Relaxed structures from a DFT study of a free-standing 3.03 nm thick (110) film of Cu (Fm-3m); 24 atomic layers

They can include metastable forms, forms that only their symmetry keeps from distorting, and reference structures, such as a clean host or a free molecule. Many lattices were held, and may come from another functional.

A film (24 Cu atoms), relaxed in PBEsol:
24
Lattice="2.5284 0 0 0 3.5756 0 0 0 44.1" pbc="T T F"
Cu 1.264 1.788 7.604
Cu 0 0 8.739
Cu 1.264 1.788 10.049
Cu 0 0 11.293
Cu 1.264 1.788 12.565
Cu 0 0 13.824
Cu 1.264 1.788 15.094
Cu 0 0 16.356
Cu 1.264 1.788 17.627
Cu 0 0 18.885
Cu 1.264 1.788 20.156
Cu 0 0 21.417
Cu 1.264 1.788 22.683
Cu 0 0 23.944
Cu 1.264 1.788 25.215
Cu 0 0 26.473
Cu 1.264 1.788 27.744
Cu 0 0 29.006
Cu 1.264 1.788 30.276
Cu 0 0 31.535
Cu 1.264 1.788 32.807
Cu 0 0 34.051
Cu 1.264 1.788 35.361
Cu 0 0 36.496

A film (24 Cu atoms), relaxed in r2SCAN:
24
Lattice="2.5284 0 0 0 3.5756 0 0 0 44.1" pbc="T T F"
Cu 1.264 1.788 7.544
Cu 0 0 8.685
Cu 1.264 1.788 10.002
Cu 0 0 11.255
Cu 1.264 1.788 12.525
Cu 0 0 13.791
Cu 1.264 1.788 15.061
Cu 0 0 16.327
Cu 1.264 1.788 17.603
Cu 0 0 18.865
Cu 1.264 1.788 20.146
Cu 0 0 21.408
Cu 1.264 1.788 22.692
Cu 0 0 23.954
Cu 1.264 1.788 25.235
Cu 0 0 26.497
Cu 1.264 1.788 27.773
Cu 0 0 29.039
Cu 1.264 1.788 30.309
Cu 0 0 31.575
Cu 1.264 1.788 32.845
Cu 0 0 34.098
Cu 1.264 1.788 35.415
Cu 0 0 36.556
